Relaxed surfaces of Cs3Hf3SbGe3O16 (R3m)

Miller indices refer to the conventional cell with roughly a = 11.5 Å, c = 14.3 Å. A slab's termination, or an adsorbate's site, needn't be the most stable one. Unless it was free, the lattice is the bulk crystal's, which may come from another functional.

A (10-11) slab (6 Cs, 6 Ge, 6 Hf, 32 O and 2 Sb atoms), relaxed in r2SCAN with the first 24 atoms held:
52
Lattice="8.1901 0 0 -0.1583 8.1886 0 0 0 30.8856" pbc="T T F"
O 0.944 3.217 12.297
O 4.833 7.183 12.297
O 7.162 1.008 12.412
O 3.134 1.13 12.351
O 6.962 5.033 12.351
O 0.742 7.306 12.418
Ge 4.099 0.061 13.344
Ge 8.05 4.089 13.344
Cs 3.972 4.138 13.386
O 0.833 1.044 14.309
O 7.004 7.336 14.309
O 5.053 1.125 14.388
Sb 7.02 1.148 14.411
O 7.005 3.114 14.388
O 0.813 5.072 14.432
O 2.976 7.277 14.432
Hf 0.978 7.074 14.508
O 7.005 1.163 16.377
O 0.786 7.263 16.52
Ge 8.05 0.137 17.371
Cs 3.972 0.18 17.419
Cs 7.928 4.214 17.419
O 0.813 1.244 18.334
O 6.804 7.351 18.334
O 7.069 1.1 8.249
O 0.894 7.156 8.259
Ge 8.154 0.035 9.073
Cs 4.089 0.041 9.303
Cs 8.069 4.099 9.303
O 0.975 1.08 10.141
O 6.971 7.193 10.141
Hf 1.129 1.196 12.103
Hf 6.858 7.037 12.103
Hf 0.998 1.399 20.305
Hf 6.653 7.164 20.305
O 0.802 3.366 20.524
O 4.682 7.322 20.524
O 0.642 7.404 20.534
O 7.064 1.105 20.644
O 2.972 1.238 20.559
O 6.851 5.193 20.559
Ge 3.942 0.196 21.578
Ge 7.912 4.244 21.578
Cs 3.855 4.252 21.933
Hf 0.858 7.192 22.448
O 0.762 1.115 22.52
O 6.932 7.406 22.52
O 4.905 1.286 22.563
Sb 6.893 1.272 22.623
O 6.841 3.26 22.563
O 0.722 5.217 22.625
O 2.829 7.366 22.625

A (11-20) slab (6 Cs, 6 Ge, 6 Hf, 32 O and 2 Sb atoms), relaxed in r2SCAN:
52
Lattice="8.1901 0 0 0.3165 11.6896 0 0 0 30.7989" pbc="T T F"
O 1.529 2.634 8.513
Cs 4.3 2.835 9.048
Ge 0.244 2.668 9.59
O 7.573 4.334 9.663
O 7.146 1.588 9.891
Hf 7.251 5.618 11.002
O 5.282 5.967 11.075
O 1.129 2.773 11.293
O 1.208 5.913 11.281
Cs 7.818 0.356 12.243
O 7.573 7.336 12.422
Ge 4.264 5.975 12.475
O 3.248 7.464 12.48
Hf 1.389 4.096 12.61
O 3.361 4.504 12.635
O 7.447 4.592 12.678
Sb 1.331 7.296 12.676
O 1.266 8.971 13.678
O 5.208 6.135 13.95
O 1.145 5.98 14.048
O 1.266 3.075 14.339
Hf 7.169 5.996 14.269
O 7.479 10.449 15.113
Ge 0.264 8.998 15.173
Cs 4.36 9.064 15.221
O 7.334 7.677 15.342
O 7.175 1.832 15.457
Ge 0.106 3.153 15.625
Cs 4.201 3.219 15.577
O 7.321 4.605 15.686
Hf 7.011 0.152 16.53
O 1.425 8.919 16.46
O 0.986 0.135 16.751
O 5.05 0.29 16.849
O 1.108 3.126 17.121
Sb 1.173 1.451 18.123
O 7.605 10.437 18.121
Hf 1.548 9.941 18.189
O 3.519 10.349 18.164
Ge 4.105 0.13 18.324
O 3.09 1.619 18.319
O 7.415 1.491 18.377
Cs 7.976 6.201 18.556
O 1.05 0.068 19.518
O 1.288 8.617 19.506
O 5.124 0.122 19.723
Hf 7.409 11.463 19.797
O 7.304 7.433 20.908
O 7.731 10.179 21.136
Ge 0.402 8.513 21.209
Cs 4.459 8.68 21.75
O 1.687 8.479 22.286

A (10-10) slab (12 Cs, 12 Ge, 12 Hf, 64 O and 4 Sb atoms), relaxed in r2SCAN with the first 41 atoms held:
104
Lattice="11.4701 0 0 0 14.4572 0 0 0 29.6245" pbc="T T F"
O 5.735 3.12 12.423
Cs 2.91 4.928 12.446
Cs 8.56 4.928 12.446
O 2.958 10.381 12.418
O 8.512 10.381 12.418
Ge 2.821 12.114 12.497
Ge 8.649 12.114 12.497
O 0 10.331 12.592
Hf 5.735 13.839 12.725
Hf 1.654 9.02 13.171
Hf 9.816 9.02 13.171
O 1.393 12.758 13.321
O 10.077 12.758 13.321
O 4.191 12.737 13.389
O 7.279 12.737 13.389
Ge 5.735 2.476 14.072
O 0 8.108 14.126
Sb 0 11.627 14.126
O 5.735 0.743 14.23
O 3.002 7.918 14.176
O 8.468 7.918 14.176
Cs 5.735 9.747 14.175
O 4.278 3.099 14.812
O 7.192 3.099 14.812
O 1.328 10.331 14.893
O 10.142 10.331 14.893
O 2.777 5.562 15.729
O 8.693 5.562 15.729
O 0 12.758 15.734
Cs 2.825 0.109 15.757
Cs 8.645 0.109 15.757
Ge 2.914 7.295 15.808
Ge 8.556 7.295 15.808
O 5.735 5.512 15.903
Hf 0 9.02 16.036
Hf 4.081 4.201 16.482
Hf 7.389 4.201 16.482
O 4.342 7.939 16.632
O 7.128 7.939 16.632
O 1.544 7.918 16.7
O 9.926 7.918 16.7
O 7.302 12.554 8.32
O 1.628 3.542 8.533
O 9.869 3.452 8.521
O 11.422 8.354 9.142
O 8.708 0.812 9.238
O 2.695 0.852 9.202
Cs 8.924 10.127 9.171
O 5.677 0.725 9.283
Cs 2.388 9.846 9.352
Ge 8.882 2.496 9.633
Ge 2.588 2.551 9.625
Hf 11.463 3.829 9.742
Hf 7.365 13.83 9.742
O 7.26 3.16 10.027
O 4.231 3.129 10.062
Hf 4.023 14.085 10.06
O 11.451 5.664 10.431
Ge 11.431 7.432 10.592
Sb 5.778 2.092 10.756
O 2.753 12.714 10.836
O 5.66 12.991 10.785
O 1.397 2.786 10.933
O 10.062 2.786 10.944
O 8.681 12.769 10.885
Cs 11.39 0.013 11.035
O 1.416 7.882 11.521
O 4.312 0.734 11.63
O 6.957 0.741 11.599
O 10.008 7.846 11.553
O 5.716 3.328 17.439
Sb 5.759 6.825 17.418
Ge 11.466 12.123 17.378
O 8.687 3.04 17.496
O 2.762 3.088 17.508
O 11.424 10.391 17.54
Cs 0.196 5.217 17.821
O 1.496 12.751 18.025
O 9.978 12.805 18.019
O 7.02 5.491 18.214
O 4.33 5.558 18.283
O 2.68 0.685 19.077
Ge 2.858 2.402 19.123
Ge 8.788 2.478 19.15
O 5.475 7.774 19.116
Cs 8.646 9.88 19.062
Cs 2.661 9.871 19.227
O 8.816 0.754 19.262
Hf 5.846 4.052 19.412
O 10.264 3.183 19.81
O 4.379 2.775 19.874
Ge 4.331 6.607 19.913
Hf 9.85 13.545 19.875
Hf 1.624 13.562 19.858
O 1.542 3.147 20.035
O 7.406 3.05 20.056
O 0.055 0.573 20.421
O 2.851 7.243 20.364
O 0.002 12.478 20.371
O 8.381 12.64 20.629
O 3.096 12.764 20.726
Cs 5.743 14.316 20.66
O 5.304 5.447 20.761
Sb 0.072 2.412 21.08

A (02-21) slab (9 Cs, 9 Ge, 9 Hf, 48 O and 3 Sb atoms), relaxed in r2SCAN with the first 32 atoms held:
78
Lattice="11.4701 0 0 -5.735 10.191 0 0 0 30.373" pbc="T T F"
O 2.733 1.871 12.789
O 8.737 1.871 12.789
O 5.735 2.035 12.898
O 4.407 4.386 12.895
O 7.064 4.386 12.895
O 5.735 6.955 12.887
Cs 0 3.601 13.384
Cs -2.91 8.672 13.453
Cs 2.91 8.672 13.453
Sb 5.735 5.363 14.041
Hf 4.081 2.587 14.097
Hf 7.389 2.587 14.097
O 5.735 3.639 15.071
O -1.544 6.173 15.098
O 1.544 6.173 15.098
O 0 8.776 15.103
O 4.342 6.171 15.169
O 7.128 6.171 15.169
O 4.278 1.002 15.318
O 7.192 1.002 15.318
O 2.777 3.629 15.251
O 8.693 3.629 15.251
Ge -2.914 5.295 15.74
Ge 2.914 5.295 15.74
Ge 5.735 0.173 15.816
Hf 0 6.999 16.085
O -3.002 5.353 17.486
O 3.002 5.353 17.486
O 5.735 0.246 17.584
O 0 5.517 17.595
O -1.328 7.868 17.592
O 1.328 7.868 17.592
O 0 3.93 8.314
O 5.735 8.731 8.417
O 1.416 1.082 8.513
O 10.054 1.082 8.513
Sb 0 2.273 9.148
Cs -2.725 5.047 9.131
Cs 2.725 5.047 9.131
Cs 5.735 0.423 9.224
Hf -4.284 9.493 9.535
Hf 4.284 9.493 9.535
O 4.187 2.694 10.416
O 7.283 2.694 10.416
O 5.735 5.308 10.421
O 3.055 0.128 10.591
O 8.415 0.128 10.591
O -1.346 2.729 10.604
O 1.346 2.729 10.604
O -4.219 7.698 10.606
O 4.219 7.698 10.606
O 5.735 10.156 10.661
Ge 2.784 1.811 11.043
Ge 8.686 1.811 11.043
Ge 5.735 6.93 11.093
Hf 5.735 3.549 11.41
Cs 5.735 6.966 17.891
Cs 3.147 2.024 18.073
Cs 8.323 2.024 18.073
Hf -1.7 6.166 18.786
Hf 1.7 6.166 18.786
Sb 0 8.875 18.791
O -4.319 9.628 18.778
O 4.319 9.628 18.778
O 0 7.127 19.76
O -3.025 7.232 19.815
O 3.025 7.232 19.815
O -1.509 9.677 19.798
O 1.509 9.677 19.798
O -1.49 4.428 19.959
O 1.49 4.428 19.959
Ge -3.14 8.966 19.95
Ge 3.14 8.966 19.95
Ge 0 3.659 20.067
O 0 1.975 20.158
Hf 5.735 10.162 20.234
O -4.148 9.5 21.299
O 4.148 9.5 21.299
